Relaxed point defects in Cd2ZnMgTe4 (I-4)

Each is one defect in a periodic cell, named by the atoms that it adds and removes. Nearby atoms may have rearranged, and its site needn't be the most stable one. Unless it was free, the lattice is the bulk crystal's, which may come from another functional.

One Te vacancy (Cd12Mg6Te23Zn6, charge +2), relaxed in r2SCAN:
47
Lattice="3.2127 -9.6382 -6.4115 3.2127 9.6382 -6.4115 9.6382 -3.2127 6.4115" pbc="T T T"
Cd 6.427 -3.253 -9.685
Te 4.905 -4.915 -7.977
Te 8.001 -1.557 -8.001
Te 4.823 1.542 -8.019
Zn 6.014 -0.41 -6.841
Zn 6.404 -6.444 -6.419
Cd 9.604 -3.253 -6.351
Cd 3.206 3.205 -6.353
Te 4.904 -7.993 -4.895
Te 7.924 -4.929 -4.85
Te 14.367 -4.885 -4.862
Te 4.871 -1.553 -4.85
Te 11.329 -1.538 -4.907
Te 4.978 4.871 -4.918
Cd 3.249 -6.461 -3.256
Mg 6.428 -3.225 -3.276
Mg 12.821 -3.239 -3.262
Mg 6.39 -9.609 -3.235
Cd 9.667 -6.438 -3.208
Cd 3.147 0.015 -3.229
Cd 10.034 -0.354 -2.79
Mg 6.089 3.594 -2.807
Te 8.106 -8.173 -1.566
Te 4.738 -4.701 -1.592
Te 11.18 -4.712 -1.557
Te 1.671 -1.708 -1.56
Te 11.188 -11.137 -1.545
Te 8.032 -1.749 -1.523
Te 4.731 1.64 -1.533
Te 11.225 1.764 -1.511
Te 8.148 4.763 -1.512
Cd 6.85 -6.02 -0.39
Zn 9.695 -9.622 0.009
Cd 12.83 -6.461 -0.032
Zn 9.668 -3.211 0.016
Zn 3.259 -3.144 -0.013
Cd 12.836 6.406 -0.02
Cd 6.445 0.017 0.056
Zn 9.622 3.199 0.057
Te 11.167 -8.103 1.559
Te 8.182 -4.705 1.632
Te 4.715 -1.634 1.565
Te 11.127 -1.635 1.556
Te 8.144 1.656 1.573
Mg 9.691 -6.447 3.196
Cd 6.409 -3.142 3.206
Mg 9.638 0.008 3.236

One Te vacancy (Cd12Mg6Te23Zn6, charge -2), relaxed in r2SCAN:
47
Lattice="3.2127 -9.6382 -6.4115 3.2127 9.6382 -6.4115 9.6382 -3.2127 6.4115" pbc="T T T"
Cd 6.508 -3.137 -9.556
Mg 9.64 -0.097 -9.587
Cd 6.413 3.181 -9.546
Te 4.888 -4.918 -7.971
Te 7.928 -1.409 -7.872
Te 4.902 1.454 -7.896
Cd 9.622 -3.249 -6.595
Zn 6.44 -6.44 -6.398
Cd 3.203 -3.228 -6.366
Zn 12.818 -0.087 -6.449
Zn 6.485 6.318 -6.391
Cd 3.221 9.592 -6.371
Cd 9.631 2.871 -6.002
Zn 6.143 0.841 -5.342
Te 7.942 -4.865 -4.863
Te 11.222 -1.538 -4.91
Te 4.928 -7.999 -4.832
Te 14.31 -4.883 -4.84
Te 4.926 -1.655 -4.771
Te 4.925 4.846 -4.826
Cd 9.574 0.858 -4.094
Mg 6.461 2.821 -3.532
Cd 9.647 -6.435 -3.228
Mg 12.813 -3.118 -3.209
Cd 3.223 -0.074 -3.177
Cd 9.65 6.328 -3.228
Mg 6.448 -3.271 -3.051
Te 8.222 -1.536 -1.785
Te 8.018 4.539 -1.729
Te 11.213 -11.203 -1.579
Te 8.115 -8.151 -1.589
Te 11.201 -4.715 -1.567
Te 11.124 1.669 -1.649
Te 1.68 -1.777 -1.504
Te 4.765 1.68 -1.545
Te 4.871 -4.935 -1.374
Zn 9.627 -3.071 -0.126
Cd 6.503 -0.082 -0.089
Cd 12.864 0.044 -0.092
Zn 9.647 3.194 -0.069
Te 8.219 -4.699 1.48
Te 4.769 -1.694 1.527
Te 11.208 -1.664 1.536
Te 8.148 1.64 1.535
Te 11.121 -8.148 1.568
Mg 9.62 -6.412 3.201
Mg 9.674 -0.022 3.184

One Te vacancy (Cd12Mg6Te23Zn6, charge -1, atomic moments summing to 0.4 μB), relaxed in r2SCAN:
47
Lattice="3.2127 -9.6382 -6.4115 3.2127 9.6382 -6.4115 9.6382 -3.2127 6.4115" pbc="T T T"
Cd 6.449 -0.015 -12.779
Cd 6.482 -3.238 -9.626
Cd 6.484 3.214 -9.541
Te 4.886 -4.923 -7.973
Te 7.966 -1.486 -7.928
Te 4.934 1.46 -7.896
Zn 6.498 -6.43 -6.463
Cd 9.683 -3.227 -6.435
Zn 12.802 -0.048 -6.366
Zn 6.489 6.362 -6.388
Zn 6.464 -0.038 -6.167
Cd 9.554 2.938 -5.855
Te 4.972 -7.959 -4.862
Te 7.946 -4.878 -4.856
Te 4.994 4.766 -4.857
Te 14.338 -4.872 -4.836
Te 4.881 -1.675 -4.767
Te 11.158 -1.42 -4.8
Cd 9.049 0.711 -4.03
Mg 6.681 2.958 -3.441
Mg 6.46 -9.622 -3.158
Cd 9.614 -6.455 -3.174
Mg 12.805 -3.116 -3.212
Cd 3.202 -0.008 -3.203
Mg 12.819 3.238 -3.172
Mg 6.457 -3.282 -3.062
Te 8.182 -1.513 -1.784
Te 11.062 1.643 -1.707
Te 4.859 1.707 -1.65
Te 11.19 -4.703 -1.565
Te 8.078 4.655 -1.637
Te 11.196 -11.146 -1.513
Te 1.699 -1.738 -1.509
Te 8.051 -8.093 -1.442
Te 4.883 -4.889 -1.354
Zn 9.622 -3.069 -0.127
Cd 6.481 -0.058 -0.061
Cd 12.816 0.056 -0.114
Zn 9.683 3.183 -0.061
Cd 12.8 -6.467 0.025
Te 8.207 -4.673 1.519
Te 11.172 -1.633 1.527
Te 8.125 1.667 1.55
Te 11.133 -8.131 1.623
Te 4.75 -1.649 1.567
Cd 6.469 -3.225 3.21
Mg 9.631 -0.007 3.194

One Te vacancy (Cd12Mg6Te23Zn6, charge -3, atomic moments summing to 0.4 μB), relaxed in r2SCAN:
47
Lattice="3.2127 -9.6382 -6.4115 3.2127 9.6382 -6.4115 9.6382 -3.2127 6.4115" pbc="T T T"
Cd 6.438 -0.035 -12.787
Cd 6.567 -3.177 -9.584
Mg 9.661 -0.088 -9.592
Cd 6.415 3.225 -9.568
Te 4.905 -4.926 -7.985
Te 4.858 1.471 -8.006
Te 7.935 -1.411 -7.898
Cd 9.68 -3.197 -6.58
Cd 3.294 3.263 -6.465
Zn 6.466 -6.441 -6.404
Cd 3.218 -3.218 -6.386
Zn 12.782 -0.075 -6.441
Zn 6.486 6.31 -6.394
Cd 9.454 2.73 -5.95
Zn 6.165 0.906 -5.484
Te 7.964 -4.851 -4.882
Te 11.139 -1.421 -4.868
Te 4.939 -7.989 -4.84
Te 14.338 -4.87 -4.816
Te 4.933 -1.613 -4.827
Te 5.039 4.779 -4.774
Cd 9.105 0.932 -3.762
Mg 6.669 2.677 -3.513
Mg 12.743 -3.079 -3.285
Cd 9.65 -6.452 -3.241
Cd 3.24 -0.081 -3.177
Mg 12.822 3.208 -3.209
Cd 9.677 6.307 -3.237
Mg 6.432 -3.242 -3.108
Te 8.219 -1.596 -1.732
Te 8.053 4.561 -1.683
Te 11.203 -11.197 -1.572
Te 8.104 -8.134 -1.59
Te 11.208 -4.718 -1.591
Te 4.79 1.686 -1.564
Te 11.178 1.658 -1.596
Te 1.677 -1.777 -1.503
Te 4.862 -4.871 -1.445
Zn 9.614 -3.141 -0.078
Cd 6.508 -0.073 -0.094
Zn 9.713 3.211 -0.065
Te 11.121 -8.128 1.533
Te 8.185 -4.771 1.47
Te 4.782 -1.698 1.528
Te 11.221 -1.679 1.536
Te 8.177 1.641 1.526
Mg 9.68 -0.039 3.181

One Mg vacancy (Cd12Mg5Te24Zn6, charge -2), relaxed in r2SCAN:
47
Lattice="3.2127 -9.6382 -6.4115 3.2127 9.6382 -6.4115 9.6382 -3.2127 6.4115" pbc="T T T"
Cd 6.42 -0.009 -12.814
Cd 6.504 -3.279 -9.709
Mg 9.635 -0.039 -9.617
Cd 6.429 3.206 -9.587
Te 4.896 -4.923 -7.968
Te 7.974 -1.538 -7.961
Te 4.879 1.5 -7.94
Zn 6.501 -6.52 -6.468
Cd 9.736 -3.298 -6.498
Cd 3.248 -3.207 -6.407
Zn 6.539 0.047 -6.36
Cd 9.547 3.126 -6.334
Cd 3.276 3.315 -6.347
Zn 6.319 6.374 -6.346
Te 4.922 -7.977 -4.851
Te 7.928 -4.869 -4.871
Te 11.332 -1.549 -4.864
Te 14.351 -4.885 -4.849
Te 4.92 -1.52 -4.846
Te 7.795 1.659 -4.739
Te 5.046 4.763 -4.747
Cd 9.562 0.071 -3.296
Cd 9.638 -6.431 -3.232
Mg 6.422 -3.209 -3.203
Mg 12.861 -3.194 -3.202
Mg 12.817 3.224 -3.207
Cd 3.279 0.081 -3.108
Cd 9.556 6.345 -3.127
Te 4.878 1.839 -1.669
Te 7.972 4.569 -1.688
Te 11.181 -11.15 -1.574
Te 8.077 -8.128 -1.555
Te 11.183 -4.716 -1.554
Te 1.661 -1.702 -1.567
Te 8.082 -1.676 -1.556
Te 11.174 1.697 -1.561
Te 4.754 -4.707 -1.537
Cd 6.317 0.067 -0.057
Zn 9.584 3.304 -0.081
Zn 9.638 -9.643 -0.006
Zn 9.625 -3.187 0.002
Te 8.103 -4.755 1.539
Te 4.724 -1.679 1.547
Te 8.133 1.665 1.529
Te 11.149 -8.082 1.558
Te 11.171 -1.661 1.553
Mg 9.648 0.011 3.188

One interstitial Te atom (Cd12Mg6Te25Zn6, charge -2), relaxed in r2SCAN:
49
Lattice="3.2127 -9.6382 -6.4115 3.2127 9.6382 -6.4115 9.6382 -3.2127 6.4115" pbc="T T T"
Cd 6.539 -3.272 -9.545
Te 8.13 -1.435 -8.012
Te 4.894 1.481 -7.977
Te 4.901 -4.939 -7.947
Zn 5.908 6.035 -6.778
Zn 6.49 -0.032 -6.457
Zn 6.497 -6.377 -6.398
Cd 3.257 -3.199 -6.426
Cd 9.708 -3.141 -6.381
Cd 9.573 3.235 -6.383
Cd 3.695 -9.601 -6.138
Te 4.938 -1.512 -4.865
Te 4.709 4.585 -4.89
Te 8.032 -4.841 -4.849
Te 14.679 -4.748 -4.768
Te 11.405 -1.505 -4.788
Te 7.911 1.54 -4.837
Te 5.328 -7.946 -4.63
Cd 3.283 -6.553 -3.286
Cd 3.145 0.037 -3.269
Mg 6.997 -9.744 -3.195
Cd 9.785 -6.442 -3.206
Mg 6.404 -3.256 -3.246
Mg 12.904 -3.263 -3.221
Cd 9.605 -0.005 -3.177
Mg 6.459 3.221 -3.169
Te 1.492 -1.721 -1.765
Te 4.704 -4.79 -1.632
Te 8.007 -1.717 -1.581
Te 4.747 1.681 -1.574
Te 11.188 1.729 -1.591
Te 8.151 4.846 -1.613
Te 11.207 -4.639 -1.482
Te 8.205 -8.001 -1.331
Te 11.54 -11.257 -1.123
Cd 5.897 -0.447 -0.088
Zn 9.934 3.576 -0.05
Zn 9.548 -3.195 0.016
Cd 12.644 -0.191 -0.049
Zn 9.847 -9.666 0.055
Te 3.932 -2.106 1.239
Te 7.993 -4.69 1.54
Te 8.536 2.162 1.508
Te 11.244 -8.042 1.627
Te 10.941 -1.641 1.628
Te 6.644 -0.379 2.557
Cd 6.135 -3.062 2.941
Mg 9.495 -6.432 3.053
Mg 9.361 0.099 3.276

One interstitial Te atom (Cd12Mg6Te25Zn6, charge -1, atomic moments summing to 0.6 μB), loosely relaxed in r2SCAN:
49
Lattice="3.2127 -9.6382 -6.4115 3.2127 9.6382 -6.4115 9.6382 -3.2127 6.4115" pbc="T T T"
Cd 6.473 -3.249 -9.594
Cd 6.421 3.044 -9.626
Te 8.091 -1.5 -8.027
Te 4.821 1.366 -8.006
Te 4.932 -4.958 -7.91
Zn 6.145 6.111 -6.605
Zn 6.457 -0.084 -6.488
Zn 6.489 -6.419 -6.382
Cd 3.213 -3.257 -6.415
Cd 9.689 -3.229 -6.427
Zn 12.92 -0.052 -6.293
Cd 9.509 3.248 -6.227
Te 8.022 -4.911 -4.852
Te 14.666 -4.768 -4.938
Te 4.928 -1.577 -4.884
Te 4.762 4.669 -4.899
Te 11.389 -1.647 -4.791
Te 7.845 1.467 -4.816
Te 5.161 -7.97 -4.728
Te 12.107 -6.994 -4.357
Mg 6.389 -3.318 -3.262
Cd 9.612 -0.082 -3.251
Cd 3.169 0.02 -3.335
Mg 12.771 3.212 -3.281
Mg 6.793 -9.671 -3.211
Mg 12.846 -3.478 -3.242
Mg 6.438 3.221 -3.202
Cd 9.535 -6.491 -3.052
Te 1.658 -1.759 -1.701
Te 8.151 4.825 -1.68
Te 4.726 -4.847 -1.607
Te 8.055 -1.81 -1.636
Te 11.173 1.65 -1.634
Te 4.703 1.704 -1.644
Te 11.116 -4.697 -1.398
Te 11.355 -11.202 -1.301
Te 8.015 -8.1 -1.22
Cd 6.03 -0.378 -0.329
Zn 9.831 3.424 -0.212
Cd 12.73 -0.171 -0.062
Zn 9.552 -3.214 0.082
Cd 0.37 0.048 0.063
Te 4.33 -2.021 1.37
Te 11.195 -8.114 1.632
Te 8.007 -4.675 1.636
Te 10.974 -1.605 1.608
Te 6.748 0.31 2.22
Cd 6.438 -2.839 3.162
Mg 9.457 0.124 3.242

One interstitial Mg atom (Cd12Mg7Te24Zn6, charge +2), relaxed in r2SCAN:
49
Lattice="3.2127 -9.6382 -6.4115 3.2127 9.6382 -6.4115 9.6382 -3.2127 6.4115" pbc="T T T"
Cd 6.433 -0.008 -12.81
Cd 6.425 -3.219 -9.641
Cd 6.407 3.212 -9.622
Te 4.871 -4.894 -7.975
Te 7.937 -1.486 -8.003
Te 4.879 1.508 -7.97
Zn 6.326 -6.424 -6.419
Mg 9.643 -6.429 -6.377
Cd 3.211 -3.228 -6.372
Cd 9.644 -3.03 -6.423
Zn 6.425 0.023 -6.435
Zn 12.846 0.031 -6.38
Cd 3.228 3.208 -6.428
Cd 9.63 3.215 -6.408
Te 4.909 -7.969 -4.854
Te 4.96 -1.559 -4.876
Te 7.948 1.527 -4.882
Te 4.9 4.899 -4.892
Te 7.961 -4.872 -4.847
Te 14.357 -4.868 -4.847
Te 11.363 -1.522 -4.827
Mg 6.422 3.213 -3.353
Cd 3.116 -0.135 -3.338
Mg 6.41 -9.622 -3.208
Mg 12.86 -3.205 -3.199
Cd 9.639 0.019 -3.212
Mg 12.865 3.214 -3.188
Mg 6.382 -3.16 -3.134
Cd 9.65 -6.423 -3.003
Te 4.768 -4.741 -1.569
Te 8.137 -1.727 -1.564
Te 4.766 1.689 -1.575
Te 11.194 1.696 -1.565
Te 8.081 4.736 -1.575
Te 11.163 -11.147 -1.508
Te 8.064 -8.158 -1.529
Te 11.228 -4.692 -1.509
Te 1.673 -1.704 -1.536
Zn 3.228 -3.248 -0.04
Zn 9.637 -3.237 0.029
Cd 6.419 -0.169 -0.001
Zn 9.749 3.218 -0.017
Te 11.137 -1.641 1.548
Te 11.144 -8.081 1.568
Te 8.136 -4.786 1.558
Te 4.67 -1.689 1.568
Te 8.119 1.658 1.571
Cd 6.539 -3.099 3.091
Mg 9.675 -0.08 3.298

Te in place of one Mg atom (Cd12Mg5Te25Zn6, charge +2), loosely relaxed in r2SCAN:
48
Lattice="3.2127 -9.6382 -6.4115 3.2127 9.6382 -6.4115 9.6382 -3.2127 6.4115" pbc="T T T"
Cd 6.352 -3.147 -9.551
Te 4.862 -4.918 -7.977
Te 7.985 -1.481 -7.98
Te 4.878 1.517 -7.999
Zn 6.324 -0.061 -6.484
Cd 3.215 -9.623 -6.412
Zn 6.366 -6.335 -6.364
Cd 9.55 -3.151 -6.33
Te 8.046 1.437 -4.967
Te 4.799 5.011 -4.992
Te 4.92 -7.965 -4.874
Te 14.353 -4.854 -4.872
Te 4.918 -1.572 -4.865
Te 11.354 -1.546 -4.872
Te 7.939 -4.89 -4.838
Cd 3.157 -0.072 -3.289
Mg 6.425 -9.597 -3.216
Cd 3.211 -6.419 -3.24
Cd 9.639 -6.42 -3.166
Mg 6.425 -3.219 -3.214
Mg 12.829 -3.223 -3.205
Te 6.414 3.198 -3.217
Cd 9.712 -0.069 -3.125
Te 4.767 -4.736 -1.58
Te 8.096 -1.738 -1.56
Te 11.197 1.725 -1.558
Te 11.178 -11.146 -1.54
Te 8.091 -8.141 -1.549
Te 11.188 -4.718 -1.547
Te 1.665 -1.707 -1.537
Te 4.66 1.575 -1.431
Te 8.177 4.812 -1.449
Cd 6.51 -6.344 -0.064
Zn 3.313 -3.167 -0.076
Cd 12.785 -0.083 -0.06
Zn 9.646 -9.628 -0.005
Cd 12.829 -6.435 -0.002
Zn 9.65 -3.227 -0.006
Cd 6.527 -0.081 0.075
Zn 9.692 3.129 0.078
Te 11.142 -8.095 1.547
Te 8.156 -4.759 1.567
Te 4.705 -1.652 1.565
Te 11.124 -1.668 1.56
Te 8.12 1.669 1.588
Cd 6.489 -3.149 3.135
Mg 9.668 -6.429 3.196
Mg 9.624 -0.014 3.216

Te in place of one Mg atom (Cd12Mg5Te25Zn6, charge +1, atomic moments summing to 0.6 μB), loosely relaxed in r2SCAN:
48
Lattice="3.2127 -9.6382 -6.4115 3.2127 9.6382 -6.4115 9.6382 -3.2127 6.4115" pbc="T T T"
Cd 6.368 -3.162 -9.552
Cd 6.402 3.227 -9.61
Te 8.013 -1.525 -7.982
Te 4.88 1.509 -7.964
Te 4.879 -4.916 -7.941
Zn 6.406 -0.058 -6.484
Cd 3.212 -9.618 -6.393
Cd 3.218 -3.191 -6.393
Cd 9.652 -3.218 -6.385
Zn 6.371 -6.35 -6.306
Te 8.138 1.414 -5.052
Te 4.774 5.071 -5.044
Te 14.355 -4.86 -4.858
Te 11.366 -1.544 -4.865
Te 4.899 -7.964 -4.82
Te 7.951 -4.858 -4.822
Te 4.927 -1.517 -4.847
Te 6.061 2.871 -3.563
Mg 6.433 -9.617 -3.208
Cd 9.66 -6.417 -3.189
Mg 6.43 -3.187 -3.212
Mg 12.848 -3.211 -3.202
Cd 3.169 -0.026 -3.213
Cd 9.639 6.403 -3.163
Cd 9.703 -0.057 -3.147
Te 8.119 -8.138 -1.567
Te 4.771 -4.704 -1.573
Te 11.167 1.736 -1.577
Te 11.186 -11.146 -1.543
Te 11.197 -4.708 -1.541
Te 1.634 -1.705 -1.547
Te 8.102 -1.715 -1.545
Te 8.089 4.714 -1.523
Te 4.628 1.542 -1.313
Cd 6.552 -6.318 -0.082
Zn 3.315 -3.111 -0.071
Cd 12.781 -0.03 -0.07
Zn 9.659 -9.63 0.001
Zn 9.664 -3.206 0.007
Zn 9.647 3.222 0.007
Cd 6.542 -0.064 0.125
Te 11.153 -8.08 1.551
Te 8.156 -4.722 1.577
Te 4.739 -1.667 1.6
Te 11.148 -1.644 1.569
Te 8.171 1.691 1.59
Mg 9.642 -6.432 3.187
Mg 9.64 -0.002 3.234

Mg in place of one Te atom (Cd12Mg7Te23Zn6, charge +2), relaxed in r2SCAN:
48
Lattice="3.2127 -9.6382 -6.4115 3.2127 9.6382 -6.4115 9.6382 -3.2127 6.4115" pbc="T T T"
Cd 6.511 -3.262 -9.721
Te 4.94 -4.916 -8.022
Te 8.032 -1.558 -8.017
Te 4.838 1.55 -8.028
Zn 6.059 -0.392 -6.883
Zn 6.408 -6.361 -6.389
Cd 9.704 -3.129 -6.302
Zn 12.815 -0.053 -6.307
Zn 6.451 6.414 -6.347
Te 4.959 -7.987 -4.925
Te 8 -4.915 -4.885
Te 14.363 -4.836 -4.791
Te 4.917 -1.592 -4.839
Te 5.049 4.74 -4.847
Te 11.118 -1.285 -4.714
Cd 9.252 0.779 -3.467
Cd 3.275 -6.467 -3.279
Mg 12.735 -3.088 -3.292
Mg 6.585 0.083 -3.302
Mg 6.428 -9.596 -3.23
Cd 9.698 -6.482 -3.24
Mg 6.483 -3.362 -3.176
Cd 3.099 0.029 -3.186
Mg 6.704 3.205 -3.161
Te 8.145 -8.177 -1.566
Te 11.187 -4.694 -1.587
Te 8.127 -1.684 -1.637
Te 4.868 1.673 -1.611
Te 11.19 1.735 -1.571
Te 11.187 -11.113 -1.481
Te 4.735 -4.765 -1.537
Te 1.706 -1.727 -1.507
Te 8.145 4.794 -1.463
Cd 6.816 -6.123 -0.306
Cd 12.716 -6.583 -0.164
Zn 9.686 -3.235 0.029
Cd 12.832 0.027 -0.002
Zn 9.729 3.254 0.01
Cd 12.834 6.395 0.001
Cd 6.49 -0.086 0.101
Te 11.14 -1.631 1.542
Te 8.194 1.664 1.52
Te 11.15 -8.1 1.585
Te 8.173 -4.694 1.633
Te 4.722 -1.671 1.596
Mg 9.681 -6.42 3.245
Mg 9.614 -0.006 3.228
Cd 6.429 -3.146 3.278

Mg in place of one Te atom (Cd12Mg7Te23Zn6, charge +4), relaxed in r2SCAN:
48
Lattice="3.2127 -9.6382 -6.4115 3.2127 9.6382 -6.4115 9.6382 -3.2127 6.4115" pbc="T T T"
Cd 6.488 -3.164 -9.763
Te 4.965 -4.875 -8.061
Te 8.042 -1.544 -8.021
Te 4.845 1.573 -8.034
Zn 6.041 -0.396 -6.949
Cd 9.674 -3.199 -6.385
Cd 3.264 3.277 -6.41
Zn 6.246 -6.298 -6.306
Te 5.009 4.918 -4.96
Te 4.915 -8.013 -4.918
Te 8.022 -4.965 -4.933
Te 14.385 -4.84 -4.879
Te 4.878 -1.56 -4.908
Te 11.351 -1.503 -4.912
Mg 6.435 -3.413 -3.354
Cd 3.283 -6.468 -3.273
Mg 12.869 -3.181 -3.298
Cd 2.966 0.034 -3.274
Mg 6.426 -9.572 -3.228
Cd 9.662 -6.487 -3.191
Mg 6.221 -0.16 -2.987
Cd 10.109 -0.286 -2.808
Mg 6.059 3.781 -2.766
Te 4.748 -4.714 -1.601
Te 11.208 -4.688 -1.63
Te 1.673 -1.708 -1.565
Te 8.002 -1.699 -1.611
Te 4.773 1.648 -1.59
Te 11.207 -11.095 -1.544
Te 8.116 -8.162 -1.542
Te 11.248 1.815 -1.518
Te 8.198 4.803 -1.522
Cd 6.842 -6.027 -0.384
Cd 12.692 -6.614 -0.225
Zn 3.303 -3.122 -0.052
Zn 9.712 -9.601 0.013
Zn 9.664 3.254 0.04
Zn 9.843 -3.366 0.133
Cd 6.481 0.042 0.256
Te 11.13 -1.547 1.471
Te 11.186 -8.097 1.575
Te 8.162 -4.671 1.616
Te 4.707 -1.628 1.569
Te 8.212 1.716 1.582
Mg 9.69 -6.413 3.159
Cd 6.432 -3.08 3.216
Mg 9.642 0.012 3.232
Cd 9.615 -3.216 6.351

Mg in place of one Te atom (Cd12Mg7Te23Zn6, charge -2), relaxed in r2SCAN:
48
Lattice="3.2127 -9.6382 -6.4115 3.2127 9.6382 -6.4115 9.6382 -3.2127 6.4115" pbc="T T T"
Cd 6.558 -3.187 -9.571
Mg 9.653 -0.067 -9.617
Cd 6.314 3.21 -9.627
Te 4.909 -4.943 -7.996
Te 4.89 1.454 -7.968
Te 7.95 -1.415 -7.909
Zn 6.422 -6.461 -6.389
Cd 16.046 -3.23 -6.381
Cd 9.695 -3.076 -6.418
Zn 12.717 -0.072 -6.424
Cd 3.309 3.201 -6.444
Zn 6.436 6.334 -6.404
Cd 9.291 2.674 -6.302
Zn 7.134 0.915 -6.238
Te 7.966 -4.881 -4.905
Te 4.905 -7.986 -4.835
Te 14.36 -4.839 -4.755
Te 4.879 -1.721 -4.796
Te 5.038 4.76 -4.765
Te 11.112 -1.301 -4.743
Cd 9.231 1.654 -3.708
Mg 6.838 0.019 -3.643
Cd 9.685 -6.443 -3.27
Mg 12.749 -3.024 -3.278
Cd 3.187 -0.117 -3.197
Mg 6.71 3.011 -3.245
Mg 12.783 3.231 -3.226
Mg 6.367 -3.406 -3.118
Te 8.136 -8.14 -1.662
Te 8.1 -1.711 -1.698
Te 11.174 -11.176 -1.553
Te 11.214 -4.697 -1.601
Te 4.788 1.661 -1.582
Te 4.727 -4.874 -1.491
Te 1.633 -1.763 -1.506
Te 11.224 1.686 -1.518
Te 8.119 4.741 -1.497
Cd 12.789 -6.511 -0.05
Zn 9.639 -3.251 0.012
Cd 6.48 -0.094 -0.015
Zn 9.761 3.244 0.007
Te 8.092 -4.832 1.408
Te 11.062 -8.11 1.51
Te 4.737 -1.718 1.536
Te 11.189 -1.693 1.536
Te 8.196 1.631 1.511
Cd 6.494 -3.306 3.154
Mg 9.655 -0.053 3.195

Mg in place of one Te atom (Cd12Mg7Te23Zn6, charge -4), loosely relaxed in r2SCAN:
48
Lattice="3.2127 -9.6382 -6.4115 3.2127 9.6382 -6.4115 9.6382 -3.2127 6.4115" pbc="T T T"
Cd 6.422 -3.208 -9.621
Cd 6.362 3.324 -9.559
Te 8.064 -1.554 -8.082
Te 4.919 1.467 -8.002
Te 4.851 -4.895 -7.95
Zn 7.212 0.584 -6.538
Cd 3.238 -9.602 -6.411
Zn 6.404 -6.441 -6.371
Cd 9.662 -3.197 -6.404
Cd 3.351 3.214 -6.433
Cd 3.172 -3.179 -6.312
Cd 8.48 2.613 -5.393
Te 14.376 -4.852 -4.862
Te 11.496 -1.636 -4.947
Te 4.978 -1.487 -4.902
Te 4.932 4.981 -4.867
Te 4.882 -7.956 -4.787
Te 7.899 -4.823 -4.829
Cd 9.847 0.598 -3.958
Mg 7.088 0.468 -3.871
Mg 6.65 3.3 -3.407
Mg 6.549 -9.638 -3.228
Cd 9.567 -6.494 -3.183
Mg 12.861 -3.205 -3.184
Cd 3.301 0.041 -3.215
Mg 6.341 -3.173 -3.121
Te 11.261 -11.142 -1.665
Te 8.23 -1.664 -1.673
Te 11.166 -4.732 -1.573
Te 1.675 -1.651 -1.597
Te 4.799 1.857 -1.583
Te 8.003 -8.071 -1.488
Te 4.806 -4.771 -1.492
Te 11.267 1.675 -1.521
Te 8.148 4.772 -1.532
Zn 9.608 -9.664 -0.169
Cd 6.53 0.017 -0.179
Zn 3.258 -3.203 -0.089
Zn 9.726 3.211 -0.053
Zn 9.535 -3.263 0.04
Te 8.037 -4.913 1.418
Te 11.051 -8.111 1.527
Te 11.205 -1.671 1.503
Te 4.811 -1.617 1.454
Te 8.159 1.697 1.516
Cd 6.512 -3.284 3.085
Mg 9.719 0.023 3.118
Mg 9.568 -6.377 3.181

Mg in place of one Te atom (Cd12Mg7Te23Zn6, charge +3, atomic moments summing to 0.3 μB), relaxed in r2SCAN:
48
Lattice="3.2127 -9.6382 -6.4115 3.2127 9.6382 -6.4115 9.6382 -3.2127 6.4115" pbc="T T T"
Cd 6.467 -3.203 -9.723
Te 4.947 -4.888 -8.017
Te 8.029 -1.543 -8.018
Te 4.847 1.566 -8.034
Zn 6.079 -0.352 -6.882
Zn 6.359 -6.348 -6.367
Cd 9.658 -3.21 -6.379
Te 4.933 -7.999 -4.934
Te 7.997 -4.933 -4.884
Te 11.28 -1.465 -4.873
Te 4.972 4.868 -4.936
Te 14.361 -4.844 -4.848
Te 4.938 -1.526 -4.843
Cd 3.276 -6.468 -3.29
Mg 6.429 -3.361 -3.266
Mg 12.814 -3.162 -3.273
Mg 6.643 0.143 -3.252
Mg 6.412 -9.579 -3.231
Cd 9.689 -6.465 -3.198
Cd 3.062 0.013 -3.223
Cd 9.731 -0.009 -3.077
Mg 6.292 3.532 -2.977
Te 8.123 -8.163 -1.56
Te 4.725 -4.737 -1.574
Te 11.208 -4.691 -1.577
Te 1.663 -1.713 -1.555
Te 4.815 1.64 -1.592
Te 11.193 -11.106 -1.528
Te 8.024 -1.753 -1.549
Te 11.205 1.76 -1.543
Te 8.175 4.784 -1.51
Cd 6.833 -6.052 -0.361
Cd 12.756 -6.549 -0.129
Zn 9.678 -9.62 0.033
Zn 3.249 -3.157 -0.023
Cd 12.843 0.02 -0.006
Zn 9.677 3.235 0.032
Cd 12.819 6.41 -0.033
Zn 9.759 -3.274 0.085
Cd 6.456 -0.016 0.184
Te 11.142 -1.594 1.537
Te 11.168 -8.089 1.578
Te 8.167 -4.682 1.624
Te 4.69 -1.655 1.581
Te 8.185 1.684 1.558
Mg 9.667 -6.428 3.195
Cd 6.426 -3.112 3.23
Mg 9.632 0.018 3.241
